Relaxed structures from a DFT study of these cases:
- tricarbonyl(1,3-cyclohexadiene)ruthenium adsorbed on bare Cu(111)
- the reaction Ru(chd)(CO)3 → Ru(CO)3* + chd* (Ru(chd)(CO)3 = tricarbonyl(1,3-cyclohexadiene)ruthenium) on bare Cu(111)
- the reaction Ru(chd)(CO)3 → Ru(chd)(CO)2* + CO* (Ru(chd)(CO)3 = tricarbonyl(1,3-cyclohexadiene)ruthenium) on bare Cu(111)
- the reaction Ru(chd)(CO)3 → RuC8H7O2* + H* + CO* (in which further bonds part too; Ru(chd)(CO)3 = tricarbonyl(1,3-cyclohexadiene)ruthenium) on bare Cu(111)

They can include metastable forms and reference structures, such as a clean host or a free molecule. Learned potentials proposed many of the starting structures, and made any amorphous part.

A slab (C9Cu64H8O3Ru), relaxed in r2SCAN+rVV10 with the first 32 atoms held:
85
Lattice="10.07 0 0 -5.035 8.7209 0 0 0 27.5" pbc="T T F"
Cu 0 1.454 6
Cu 2.518 1.454 6
Cu 5.035 1.454 6
Cu 7.552 1.454 6
Cu -1.259 3.634 6
Cu 1.259 3.634 6
Cu 3.776 3.634 6
Cu 6.294 3.634 6
Cu -2.518 5.814 6
Cu 0 5.814 6
Cu 2.518 5.814 6
Cu 5.035 5.814 6
Cu -3.776 7.994 6
Cu -1.259 7.994 6
Cu 1.259 7.994 6
Cu 3.776 7.994 6
Cu 1.259 0.727 8.056
Cu 3.776 0.727 8.056
Cu 6.294 0.727 8.056
Cu 8.811 0.727 8.056
Cu 0 2.907 8.056
Cu 2.518 2.907 8.056
Cu 5.035 2.907 8.056
Cu 7.552 2.907 8.056
Cu -1.259 5.087 8.056
Cu 1.259 5.087 8.056
Cu 3.776 5.087 8.056
Cu 6.294 5.087 8.056
Cu -2.518 7.267 8.056
Cu 0 7.267 8.056
Cu 2.518 7.267 8.056
Cu 5.035 7.267 8.056
Cu 2.51 0.004 10.1
Cu 5.027 0.004 10.102
Cu 7.544 0.002 10.099
Cu 10.061 0.004 10.101
Cu 1.25 2.186 10.1
Cu 3.768 2.185 10.105
Cu 6.285 2.186 10.11
Cu 8.804 2.183 10.098
Cu -0.005 4.367 10.095
Cu 2.509 4.365 10.102
Cu 5.027 4.364 10.11
Cu 7.544 4.365 10.1
Cu -1.264 6.546 10.095
Cu 1.251 6.545 10.098
Cu 3.766 6.546 10.099
Cu 6.284 6.546 10.098
Cu -0.009 1.458 12.139
Cu 2.5 1.455 12.133
Cu 5.023 1.452 12.141
Cu 7.548 1.452 12.131
Cu -1.257 3.64 12.12
Cu 1.246 3.64 12.139
Cu 3.759 3.642 12.142
Cu 6.29 3.643 12.147
Cu -2.522 5.83 12.12
Cu -0.009 5.82 12.138
Cu 2.506 5.823 12.138
Cu 5.022 5.828 12.132
Cu -3.787 8.002 12.139
Cu -1.27 7.998 12.138
Cu 1.251 7.996 12.137
Cu 3.767 8 12.142
H 4.9 1.488 14.383
H 3.74 3.46 14.408
H -1.883 3.275 14.713
H 6.893 5.466 14.743
C 7.15 3.31 15.035
C 6.428 4.535 15.053
C 5.012 1.98 15.374
C 4.234 3.3 15.392
C 6.48 2.199 15.642
C 5.139 4.472 15.675
H 7.072 1.298 15.78
H 4.639 5.422 15.841
H 4.604 1.269 16.095
H 3.421 3.271 16.12
Ru 6.727 3.855 17.12
C -1.693 3.204 17.843
C -3.107 5.595 17.883
O -0.709 2.786 18.25
O -2.993 6.648 18.317
C 5.541 3.132 18.43
O 4.787 2.674 19.158

A slab (C9Cu64H8O3Ru), relaxed in r2SCAN+rVV10 with the first 32 atoms held:
85
Lattice="10.07 0 0 -5.035 8.7209 0 0 0 27.5" pbc="T T F"
Cu 0 1.454 6
Cu 2.518 1.454 6
Cu 5.035 1.454 6
Cu 7.552 1.454 6
Cu -1.259 3.634 6
Cu 1.259 3.634 6
Cu 3.776 3.634 6
Cu 6.294 3.634 6
Cu -2.518 5.814 6
Cu 0 5.814 6
Cu 2.518 5.814 6
Cu 5.035 5.814 6
Cu -3.776 7.994 6
Cu -1.259 7.994 6
Cu 1.259 7.994 6
Cu 3.776 7.994 6
Cu 1.259 0.727 8.056
Cu 3.776 0.727 8.056
Cu 6.294 0.727 8.056
Cu 8.811 0.727 8.056
Cu 0 2.907 8.056
Cu 2.518 2.907 8.056
Cu 5.035 2.907 8.056
Cu 7.552 2.907 8.056
Cu -1.259 5.087 8.056
Cu 1.259 5.087 8.056
Cu 3.776 5.087 8.056
Cu 6.294 5.087 8.056
Cu -2.518 7.267 8.056
Cu 0 7.267 8.056
Cu 2.518 7.267 8.056
Cu 5.035 7.267 8.056
Cu 7.531 0 10.111
Cu 10.062 0.01 10.093
Cu 1.251 2.188 10.08
Cu 3.777 2.177 10.098
Cu 6.276 2.175 10.102
Cu 8.803 2.186 10.079
Cu -0.009 4.38 10.1
Cu 2.51 4.363 10.085
Cu 5.027 4.362 10.093
Cu 7.544 4.362 10.085
Cu 3.767 6.546 10.093
Cu 6.286 6.548 10.094
Cu -1.265 6.561 10.123
Cu 1.248 6.56 10.124
Cu -2.51 8.72 10.117
Cu -0.006 8.705 10.158
Cu -0.008 1.481 12.105
Cu 2.497 1.498 12.1
Cu 7.554 1.496 12.106
Cu -1.272 3.641 12.113
Cu 1.25 3.645 12.119
Cu 3.769 3.639 12.135
Cu 6.279 3.637 12.135
Cu -2.55 5.789 12.103
Cu 2.528 5.787 12.111
Cu 5.024 5.804 12.126
Cu -3.812 7.995 12.111
Cu 3.786 7.993 12.113
Cu 5.019 1.468 12.156
Cu -0.012 5.825 12.153
Cu -1.3 7.999 12.273
Cu 1.298 8.002 12.263
C 2.033 8.212 14.043
C -1.982 8.13 14.169
H 0.036 4.878 14.305
O -3.057 8.239 14.626
Ru -0.035 8.012 14.67
O 2.995 8.371 14.698
H -2.326 5.511 14.96
C 5.081 1.116 15.063
C -0.195 5.608 15.084
H 1.905 5.972 15.415
O 5.13 2.185 15.485
C -1.546 5.476 15.728
C 0.89 6.223 15.703
H -1.613 4.47 16.159
C 0.634 7.327 16.576
H -2.779 6.958 16.727
C -0.751 7.657 16.704
C -1.773 6.547 16.801
H 1.44 7.867 17.055
H -0.99 8.556 17.265
H -1.688 6.108 17.802

A slab (C9Cu64H8O3Ru), relaxed in r2SCAN+rVV10 with the first 32 atoms held:
85
Lattice="10.07 0 0 -5.035 8.7209 0 0 0 27.5" pbc="T T F"
Cu 0 1.454 6
Cu 2.518 1.454 6
Cu 5.035 1.454 6
Cu 7.552 1.454 6
Cu -1.259 3.634 6
Cu 1.259 3.634 6
Cu 3.776 3.634 6
Cu 6.294 3.634 6
Cu -2.518 5.814 6
Cu 0 5.814 6
Cu 2.518 5.814 6
Cu 5.035 5.814 6
Cu -3.776 7.994 6
Cu -1.259 7.994 6
Cu 1.259 7.994 6
Cu 3.776 7.994 6
Cu 1.259 0.727 8.056
Cu 3.776 0.727 8.056
Cu 6.294 0.727 8.056
Cu 8.811 0.727 8.056
Cu 0 2.907 8.056
Cu 2.518 2.907 8.056
Cu 5.035 2.907 8.056
Cu 7.552 2.907 8.056
Cu -1.259 5.087 8.056
Cu 1.259 5.087 8.056
Cu 3.776 5.087 8.056
Cu 6.294 5.087 8.056
Cu -2.518 7.267 8.056
Cu 0 7.267 8.056
Cu 2.518 7.267 8.056
Cu 5.035 7.267 8.056
Cu 2.512 0.005 10.095
Cu 5.026 0.005 10.099
Cu 7.543 0.005 10.101
Cu 10.06 0.005 10.099
Cu 1.25 2.184 10.101
Cu 3.768 2.184 10.101
Cu 6.285 2.184 10.1
Cu 8.802 2.185 10.101
Cu -0.009 4.366 10.1
Cu 2.509 4.363 10.102
Cu 5.026 4.366 10.109
Cu 7.545 4.364 10.099
Cu -1.267 6.547 10.097
Cu 1.248 6.546 10.099
Cu 3.769 6.545 10.105
Cu 6.284 6.544 10.102
Cu -0.011 1.46 12.14
Cu 2.506 1.456 12.137
Cu 5.028 1.455 12.137
Cu 7.542 1.459 12.142
Cu -1.269 3.639 12.141
Cu 1.242 3.637 12.135
Cu 3.766 3.631 12.139
Cu 6.29 3.636 12.136
Cu -2.522 5.819 12.128
Cu -0.015 5.821 12.137
Cu 2.497 5.82 12.126
Cu -3.781 8.007 12.122
Cu -1.269 8 12.139
Cu 1.246 8.001 12.139
Cu 3.763 8.005 12.133
Cu 5.025 5.821 12.151
H 3.774 3.527 14.388
H 1.97 4.933 14.489
H 6.203 6.37 14.712
H 4.207 7.943 14.794
C 5.23 6.023 15.046
C 4.114 6.903 15.096
C 3.721 4.008 15.39
C 2.518 4.955 15.452
C 5.016 4.738 15.643
C 2.948 6.374 15.736
H 5.895 4.109 15.759
H 2.143 7.078 15.925
H 3.615 3.183 16.098
H 1.799 4.631 16.207
Ru 4.681 6.355 17.147
C -3.602 6.325 17.833
C 4.285 8.054 17.934
O -2.522 6.277 18.209
O 9.047 0.351 18.381
C 3.854 5.239 18.457
O 3.329 4.528 19.182

A slab (C9Cu64H8O3Ru), relaxed in r2SCAN+rVV10 with the first 32 atoms held:
85
Lattice="10.07 0 0 -5.035 8.7209 0 0 0 27.5" pbc="T T F"
Cu 0 1.454 6
Cu 2.518 1.454 6
Cu 5.035 1.454 6
Cu 7.552 1.454 6
Cu -1.259 3.634 6
Cu 1.259 3.634 6
Cu 3.776 3.634 6
Cu 6.294 3.634 6
Cu -2.518 5.814 6
Cu 0 5.814 6
Cu 2.518 5.814 6
Cu 5.035 5.814 6
Cu -3.776 7.994 6
Cu -1.259 7.994 6
Cu 1.259 7.994 6
Cu 3.776 7.994 6
Cu 1.259 0.727 8.056
Cu 3.776 0.727 8.056
Cu 6.294 0.727 8.056
Cu 8.811 0.727 8.056
Cu 0 2.907 8.056
Cu 2.518 2.907 8.056
Cu 5.035 2.907 8.056
Cu 7.552 2.907 8.056
Cu -1.259 5.087 8.056
Cu 1.259 5.087 8.056
Cu 3.776 5.087 8.056
Cu 6.294 5.087 8.056
Cu -2.518 7.267 8.056
Cu 0 7.267 8.056
Cu 2.518 7.267 8.056
Cu 5.035 7.267 8.056
Cu 2.506 0.018 10.107
Cu 10.049 0.007 10.128
Cu -1.247 2.177 10.117
Cu 1.254 2.169 10.13
Cu 3.747 2.172 10.124
Cu 6.284 2.182 10.083
Cu -0.004 4.36 10.089
Cu 2.511 4.381 10.11
Cu 5.027 4.36 10.081
Cu 7.544 4.357 10.082
Cu 1.257 6.547 10.093
Cu 6.289 6.547 10.074
Cu -1.269 6.555 10.092
Cu 3.77 6.557 10.106
Cu 0.003 8.713 10.121
Cu 2.52 8.716 10.11
Cu 5.045 1.46 12.12
Cu 7.519 1.48 12.107
Cu 6.284 3.64 12.12
Cu -1.279 3.66 12.112
Cu 1.249 3.67 12.108
Cu 3.777 3.656 12.114
Cu -2.523 5.795 12.095
Cu -0.027 5.817 12.118
Cu 5.044 5.793 12.106
Cu -3.786 7.943 12.101
Cu -1.271 7.994 12.142
Cu -0.044 1.471 12.231
Cu 2.516 5.821 12.204
Cu 1.244 8.007 12.209
Cu 2.533 1.46 12.258
Cu 3.794 8.001 12.255
C 2.467 7.257 13.611
Ru 1.228 0.492 14.351
C -0.212 1.742 14.426
C 2.688 1.707 14.447
H -1.984 6.846 14.46
H 5.663 6.385 14.771
O 2.46 7.252 14.783
O -1.002 2.435 14.923
O 3.499 2.369 14.956
C -2.534 7.47 15.164
C -3.918 7.198 15.299
H -0.819 8.481 15.93
C -4.663 8.146 16.046
H 4.33 8.077 16.132
C -1.722 8.003 16.317
C 1.14 0.513 16.563
H -1.38 7.151 16.917
H 0.581 1.34 16.99
C 2.497 0.261 17.171
H 3.027 1.207 17.287
H -2.685 8.584 18.182

A slab (C9Cu64H8O3Ru), relaxed in r2SCAN+rVV10 with the first 32 atoms held:
85
Lattice="10.07 0 0 -5.035 8.7209 0 0 0 27.5" pbc="T T F"
Cu 0 1.454 6
Cu 2.518 1.454 6
Cu 5.035 1.454 6
Cu 7.552 1.454 6
Cu -1.259 3.634 6
Cu 1.259 3.634 6
Cu 3.776 3.634 6
Cu 6.294 3.634 6
Cu -2.518 5.814 6
Cu 0 5.814 6
Cu 2.518 5.814 6
Cu 5.035 5.814 6
Cu -3.776 7.994 6
Cu -1.259 7.994 6
Cu 1.259 7.994 6
Cu 3.776 7.994 6
Cu 1.259 0.727 8.056
Cu 3.776 0.727 8.056
Cu 6.294 0.727 8.056
Cu 8.811 0.727 8.056
Cu 0 2.907 8.056
Cu 2.518 2.907 8.056
Cu 5.035 2.907 8.056
Cu 7.552 2.907 8.056
Cu -1.259 5.087 8.056
Cu 1.259 5.087 8.056
Cu 3.776 5.087 8.056
Cu 6.294 5.087 8.056
Cu -2.518 7.267 8.056
Cu 0 7.267 8.056
Cu 2.518 7.267 8.056
Cu 5.035 7.267 8.056
Cu 2.509 0.005 10.102
Cu 5.026 0.002 10.098
Cu 7.545 0.006 10.105
Cu 10.062 0.003 10.1
Cu 1.251 2.187 10.099
Cu 3.766 2.186 10.098
Cu 6.287 2.186 10.107
Cu 8.802 2.184 10.101
Cu -0.004 4.367 10.094
Cu 2.509 4.367 10.1
Cu 5.028 4.365 10.105
Cu 7.543 4.365 10.101
Cu -1.265 6.545 10.099
Cu 1.252 6.545 10.1
Cu 3.768 6.545 10.1
Cu 6.285 6.546 10.1
Cu -0.004 1.459 12.132
Cu 2.503 1.459 12.138
Cu 5.017 1.456 12.121
Cu 7.545 1.458 12.146
Cu -1.257 3.647 12.118
Cu 1.25 3.641 12.139
Cu 3.763 3.643 12.135
Cu 6.284 3.643 12.145
Cu -2.526 5.825 12.132
Cu -0.008 5.82 12.139
Cu 2.508 5.821 12.142
Cu 5.025 5.822 12.141
Cu -3.787 8 12.142
Cu -1.271 7.997 12.137
Cu 1.25 7.996 12.135
Cu 3.768 7.999 12.14
H 5.16 0.15 14.545
H 4.009 2.132 14.536
H 8.463 1.925 14.717
H 7.185 4.124 14.709
C 7.436 1.978 15.067
C 6.721 3.208 15.063
C 5.299 0.673 15.511
C 4.528 1.999 15.505
C 6.776 0.893 15.73
C 5.45 3.175 15.722
H 4.962 4.134 15.87
H 2.332 8.716 15.885
H 3.744 2.001 16.264
H -0.125 8.716 16.273
Ru 7.081 2.602 17.141
C 8.744 1.965 17.845
C 7.352 4.366 17.835
O -0.336 1.553 18.244
O -2.586 5.432 18.229
C 5.919 1.933 18.5
O 5.175 1.506 19.256

A slab (C9Cu64H8O3Ru), relaxed in r2SCAN+rVV10 with the first 32 atoms held:
85
Lattice="10.07 0 0 -5.035 8.7209 0 0 0 27.5" pbc="T T F"
Cu 0 1.454 6
Cu 2.518 1.454 6
Cu 5.035 1.454 6
Cu 7.552 1.454 6
Cu -1.259 3.634 6
Cu 1.259 3.634 6
Cu 3.776 3.634 6
Cu 6.294 3.634 6
Cu -2.518 5.814 6
Cu 0 5.814 6
Cu 2.518 5.814 6
Cu 5.035 5.814 6
Cu -3.776 7.994 6
Cu -1.259 7.994 6
Cu 1.259 7.994 6
Cu 3.776 7.994 6
Cu 1.259 0.727 8.056
Cu 3.776 0.727 8.056
Cu 6.294 0.727 8.056
Cu 8.811 0.727 8.056
Cu 0 2.907 8.056
Cu 2.518 2.907 8.056
Cu 5.035 2.907 8.056
Cu 7.552 2.907 8.056
Cu -1.259 5.087 8.056
Cu 1.259 5.087 8.056
Cu 3.776 5.087 8.056
Cu 6.294 5.087 8.056
Cu -2.518 7.267 8.056
Cu 0 7.267 8.056
Cu 2.518 7.267 8.056
Cu 5.035 7.267 8.056
Cu 2.513 0.002 10.091
Cu 7.541 0 10.089
Cu 10.063 0.006 10.08
Cu -1.265 2.199 10.097
Cu 1.25 2.185 10.087
Cu 3.767 2.183 10.091
Cu 6.287 2.183 10.086
Cu -2.521 4.378 10.118
Cu -0.015 4.385 10.126
Cu 2.508 4.362 10.085
Cu 5.028 4.368 10.098
Cu -3.767 6.537 10.127
Cu -1.269 6.53 10.143
Cu 1.233 6.539 10.122
Cu 3.773 6.549 10.093
Cu -0.008 8.719 10.101
Cu -0.007 1.458 12.113
Cu 2.507 1.465 12.137
Cu 5.02 1.47 12.129
Cu 7.544 1.459 12.11
Cu -1.267 3.635 12.149
Cu 1.265 3.626 12.108
Cu 3.76 3.628 12.13
Cu 6.268 3.607 12.105
Cu 2.535 5.798 12.098
Cu 5.006 5.819 12.128
Cu -3.79 8.032 12.11
Cu -1.284 8.032 12.124
Cu 1.262 8.023 12.128
Cu 3.774 8.012 12.108
Cu -2.546 5.808 12.271
Cu 0.003 5.825 12.276
C -3.163 5.763 14.147
C 0.268 6.611 14.077
H 8.244 2.545 14.534
H 0.642 3.192 14.531
O 1.098 7.319 14.528
O 5.833 5.864 14.617
Ru -1.254 5.445 14.791
C -1.422 3.256 15.25
C -0.055 3.611 15.253
C -1.594 6.916 15.922
H 6.765 3.894 16.061
H 1.286 5.078 16.063
C -2.229 3.998 16.166
C 0.294 4.648 16.17
O -1.774 7.742 16.695
C -1.738 4.231 17.576
C -0.251 4.613 17.579
H -2.341 5.012 18.043
H -0.098 5.586 18.05
H -1.909 3.319 18.159
H 0.337 3.893 18.16

A slab (C9Cu64H8O3Ru), relaxed in r2SCAN+rVV10 with the first 32 atoms held:
85
Lattice="10.07 0 0 -5.035 8.7209 0 0 0 27.5" pbc="T T F"
Cu 0 1.454 6
Cu 2.518 1.454 6
Cu 5.035 1.454 6
Cu 7.552 1.454 6
Cu -1.259 3.634 6
Cu 1.259 3.634 6
Cu 3.776 3.634 6
Cu 6.294 3.634 6
Cu -2.518 5.814 6
Cu 0 5.814 6
Cu 2.518 5.814 6
Cu 5.035 5.814 6
Cu -3.776 7.994 6
Cu -1.259 7.994 6
Cu 1.259 7.994 6
Cu 3.776 7.994 6
Cu 1.259 0.727 8.056
Cu 3.776 0.727 8.056
Cu 6.294 0.727 8.056
Cu 8.811 0.727 8.056
Cu 0 2.907 8.056
Cu 2.518 2.907 8.056
Cu 5.035 2.907 8.056
Cu 7.552 2.907 8.056
Cu -1.259 5.087 8.056
Cu 1.259 5.087 8.056
Cu 3.776 5.087 8.056
Cu 6.294 5.087 8.056
Cu -2.518 7.267 8.056
Cu 0 7.267 8.056
Cu 2.518 7.267 8.056
Cu 5.035 7.267 8.056
Cu 0.009 0.025 10.145
Cu 2.507 0.018 10.126
Cu 5.031 0.005 10.082
Cu 7.551 0.005 10.087
Cu -1.245 2.185 10.144
Cu 3.749 2.184 10.147
Cu 6.285 2.171 10.057
Cu -0.023 4.354 10.101
Cu 2.526 4.359 10.097
Cu 5.028 4.365 10.09
Cu 7.54 4.362 10.087
Cu -1.266 6.544 10.066
Cu 1.256 6.537 10.086
Cu 3.778 6.548 10.08
Cu 6.287 6.548 10.096
Cu 1.254 2.164 10.181
Cu 5.04 1.423 12.116
Cu 7.517 1.429 12.113
Cu 6.27 3.547 12.064
Cu 1.258 3.692 12.091
Cu -2.474 5.85 12.106
Cu 0.009 5.834 12.108
Cu 2.509 5.837 12.113
Cu 4.99 5.844 12.141
Cu -1.213 7.978 12.081
Cu 1.261 7.99 12.136
Cu 3.743 7.999 12.102
Cu -1.328 3.666 12.192
Cu 3.796 3.657 12.19
Cu -3.769 7.963 12.156
Cu -0.058 1.489 12.313
Cu 2.554 1.452 12.317
H 0.953 4.109 14.048
Ru 6.345 4.95 14.102
C 1.77 0.599 14.29
H -2.988 8.265 14.301
C 0.362 0.935 14.42
H 9.716 0.126 14.527
C 2.748 1.575 14.477
H 3.771 1.244 14.629
C -0.043 2.243 14.571
H -1.092 2.444 14.764
C 0.941 3.346 14.86
H 3.082 3.659 14.924
C 6.126 3.3 14.986
C -2.206 5.603 15.002
C 5.009 5.934 14.985
C 2.365 2.866 15.15
O 5.992 2.33 15.597
O -1.312 5.99 15.621
O 4.216 6.505 15.601
H 0.561 3.925 15.707
H 2.464 2.671 16.228

A slab (C9Cu64H8O3Ru), relaxed in r2SCAN+rVV10 with the first 32 atoms held:
85
Lattice="10.07 0 0 -5.035 8.7209 0 0 0 27.5" pbc="T T F"
Cu 0 1.454 6
Cu 2.518 1.454 6
Cu 5.035 1.454 6
Cu 7.552 1.454 6
Cu -1.259 3.634 6
Cu 1.259 3.634 6
Cu 3.776 3.634 6
Cu 6.294 3.634 6
Cu -2.518 5.814 6
Cu 0 5.814 6
Cu 2.518 5.814 6
Cu 5.035 5.814 6
Cu -3.776 7.994 6
Cu -1.259 7.994 6
Cu 1.259 7.994 6
Cu 3.776 7.994 6
Cu 1.259 0.727 8.056
Cu 3.776 0.727 8.056
Cu 6.294 0.727 8.056
Cu 8.811 0.727 8.056
Cu 0 2.907 8.056
Cu 2.518 2.907 8.056
Cu 5.035 2.907 8.056
Cu 7.552 2.907 8.056
Cu -1.259 5.087 8.056
Cu 1.259 5.087 8.056
Cu 3.776 5.087 8.056
Cu 6.294 5.087 8.056
Cu -2.518 7.267 8.056
Cu 0 7.267 8.056
Cu 2.518 7.267 8.056
Cu 5.035 7.267 8.056
Cu 2.514 0 10.082
Cu 1.281 2.167 10.102
Cu 3.774 2.182 10.08
Cu 6.262 2.175 10.104
Cu 8.804 2.185 10.086
Cu -0.008 4.364 10.085
Cu 2.51 4.379 10.11
Cu 5.023 4.386 10.111
Cu 7.542 4.365 10.081
Cu 1.265 6.541 10.12
Cu 6.266 6.539 10.111
Cu -1.269 6.57 10.102
Cu 0.019 8.712 10.12
Cu 2.52 8.717 10.116
Cu 5.016 8.718 10.108
Cu 3.755 6.551 10.15
Cu 0.006 1.491 12.093
Cu 7.52 1.496 12.095
Cu 1.23 3.611 12.093
Cu 3.78 3.625 12.102
Cu 6.278 3.646 12.116
Cu -1.289 3.65 12.116
Cu -2.532 5.819 12.109
Cu -0.051 5.818 12.097
Cu -3.767 7.994 12.104
Cu 2.525 1.449 12.173
Cu 5.032 1.453 12.192
Cu 2.468 5.749 12.239
Cu 5.001 5.834 12.22
Cu -1.256 7.997 12.185
Cu 1.296 7.975 12.199
Cu 3.802 8.067 12.218
H 3.769 0.726 13.129
C 2.038 5.293 14.317
C 4.023 8.688 14.329
H 5.648 5.005 14.441
Ru 3.106 6.961 14.471
O 9.475 0.988 14.701
O 1.399 4.418 14.745
H -2.839 6.888 14.775
C 5.323 5.856 15.035
C 1.546 7.812 15.065
C -3.766 6.887 15.341
O 0.631 8.303 15.558
C 4.222 5.684 15.899
H 3.729 4.724 15.981
C -3.973 7.777 16.321
C 3.793 6.804 16.642
H -3.208 8.504 16.57
H 9.435 0.125 17.049
C 4.811 7.83 17.083
H 2.946 6.671 17.305
H 5.018 7.654 18.151

A slab (C9Cu64H8O3Ru), relaxed in r2SCAN+rVV10 with the first 32 atoms held:
85
Lattice="10.07 0 0 -5.035 8.7209 0 0 0 27.5" pbc="T T F"
Cu 0 1.454 6
Cu 2.518 1.454 6
Cu 5.035 1.454 6
Cu 7.552 1.454 6
Cu -1.259 3.634 6
Cu 1.259 3.634 6
Cu 3.776 3.634 6
Cu 6.294 3.634 6
Cu -2.518 5.814 6
Cu 0 5.814 6
Cu 2.518 5.814 6
Cu 5.035 5.814 6
Cu -3.776 7.994 6
Cu -1.259 7.994 6
Cu 1.259 7.994 6
Cu 3.776 7.994 6
Cu 1.259 0.727 8.056
Cu 3.776 0.727 8.056
Cu 6.294 0.727 8.056
Cu 8.811 0.727 8.056
Cu 0 2.907 8.056
Cu 2.518 2.907 8.056
Cu 5.035 2.907 8.056
Cu 7.552 2.907 8.056
Cu -1.259 5.087 8.056
Cu 1.259 5.087 8.056
Cu 3.776 5.087 8.056
Cu 6.294 5.087 8.056
Cu -2.518 7.267 8.056
Cu 0 7.267 8.056
Cu 2.518 7.267 8.056
Cu 5.035 7.267 8.056
Cu 10.063 0.007 10.09
Cu -1.25 2.174 10.107
Cu 1.236 2.174 10.105
Cu 3.768 2.187 10.083
Cu 6.288 2.187 10.083
Cu -2.521 4.375 10.098
Cu -0.007 4.365 10.085
Cu 2.507 4.376 10.097
Cu 5.027 4.365 10.088
Cu 3.762 6.538 10.101
Cu 6.293 6.538 10.101
Cu -1.264 6.556 10.114
Cu 1.25 6.556 10.115
Cu -2.512 8.717 10.128
Cu -0.007 8.713 10.133
Cu 2.498 8.718 10.129
Cu 2.526 1.486 12.101
Cu 5.025 1.505 12.095
Cu 7.525 1.487 12.102
Cu -1.282 3.643 12.108
Cu 1.264 3.641 12.106
Cu 3.77 3.657 12.128
Cu 6.281 3.657 12.128
Cu -0.009 5.773 12.112
Cu 5.025 5.811 12.138
Cu -3.793 7.966 12.114
Cu 3.775 7.967 12.115
Cu -0.009 1.449 12.195
Cu -2.517 5.817 12.167
Cu 2.499 5.817 12.17
Cu -1.293 8.009 12.244
Cu 1.275 8.011 12.247
C -0.012 1.044 13.979
H -1.163 3.676 14.352
H 1.147 3.668 14.352
Ru -0.009 7.062 14.351
C -1.374 8.392 14.427
C 1.349 8.401 14.427
O 2.922 0.418 14.928
O 7.116 0.433 14.928
O -0.015 0.862 15.106
H 2.388 5.635 15.234
C -0.771 4.144 15.269
C 0.759 4.142 15.267
H -2.398 5.639 15.252
C -1.324 5.541 15.39
C 1.315 5.538 15.381
H -1.161 3.533 16.094
H 1.149 3.535 16.094
C -0.709 6.441 16.314
C 0.709 6.44 16.308
H -1.265 7.158 16.905
H 1.27 7.157 16.895

A slab (C9Cu64H8O3Ru), relaxed in r2SCAN+rVV10 with the first 32 atoms held:
85
Lattice="10.07 0 0 -5.035 8.7209 0 0 0 27.5" pbc="T T F"
Cu 0 1.454 6
Cu 2.518 1.454 6
Cu 5.035 1.454 6
Cu 7.552 1.454 6
Cu -1.259 3.634 6
Cu 1.259 3.634 6
Cu 3.776 3.634 6
Cu 6.294 3.634 6
Cu -2.518 5.814 6
Cu 0 5.814 6
Cu 2.518 5.814 6
Cu 5.035 5.814 6
Cu -3.776 7.994 6
Cu -1.259 7.994 6
Cu 1.259 7.994 6
Cu 3.776 7.994 6
Cu 1.259 0.727 8.056
Cu 3.776 0.727 8.056
Cu 6.294 0.727 8.056
Cu 8.811 0.727 8.056
Cu 0 2.907 8.056
Cu 2.518 2.907 8.056
Cu 5.035 2.907 8.056
Cu 7.552 2.907 8.056
Cu -1.259 5.087 8.056
Cu 1.259 5.087 8.056
Cu 3.776 5.087 8.056
Cu 6.294 5.087 8.056
Cu -2.518 7.267 8.056
Cu 0 7.267 8.056
Cu 2.518 7.267 8.056
Cu 5.035 7.267 8.056
Cu -0.003 0.007 10.089
Cu 5.01 0.001 10.102
Cu 7.545 0.018 10.11
Cu 1.274 2.193 10.134
Cu 3.759 2.171 10.11
Cu 6.301 2.169 10.114
Cu 8.805 2.181 10.091
Cu -0.005 4.388 10.107
Cu 2.515 4.359 10.084
Cu 5.021 4.356 10.09
Cu 7.548 4.36 10.083
Cu -3.78 6.549 10.09
Cu -1.247 6.539 10.134
Cu 1.239 6.545 10.108
Cu 3.749 6.533 10.1
Cu -2.51 8.718 10.121
Cu 0.006 1.457 12.1
Cu 5.044 1.479 12.135
Cu -1.274 3.647 12.091
Cu 3.775 3.629 12.12
Cu 1.238 3.667 12.15
Cu 6.273 3.657 12.106
Cu -2.571 5.784 12.098
Cu 5.01 5.811 12.122
Cu -3.818 7.986 12.118
Cu 1.266 8.034 12.089
Cu 3.776 7.97 12.116
Cu 2.499 1.452 12.243
Cu 7.573 1.472 12.215
Cu 2.51 5.809 12.162
Cu -1.298 7.935 12.204
Cu -0.031 5.839 12.371
H 1.32 5.042 13.147
C -0.801 7.014 13.939
C 7.826 1.482 14.028
H -2.613 5.811 14.248
Ru 3.887 0.691 14.341
H 1.266 7.732 14.38
C 2.119 1.357 14.496
C 0.226 7.685 14.704
C -1.798 6.267 14.832
C 4.636 2.3 14.916
O 1.118 1.71 14.971
O 7.948 1.459 15.164
H -1.258 5.428 15.285
O 5.091 3.264 15.358
H -3.398 7.506 15.611
C -2.411 7.154 15.922
C -0.136 8.298 15.934
C -1.523 8.332 16.238
H 5.638 0.106 16.526
H -2.569 6.567 16.836
H 3.203 0.227 17.077
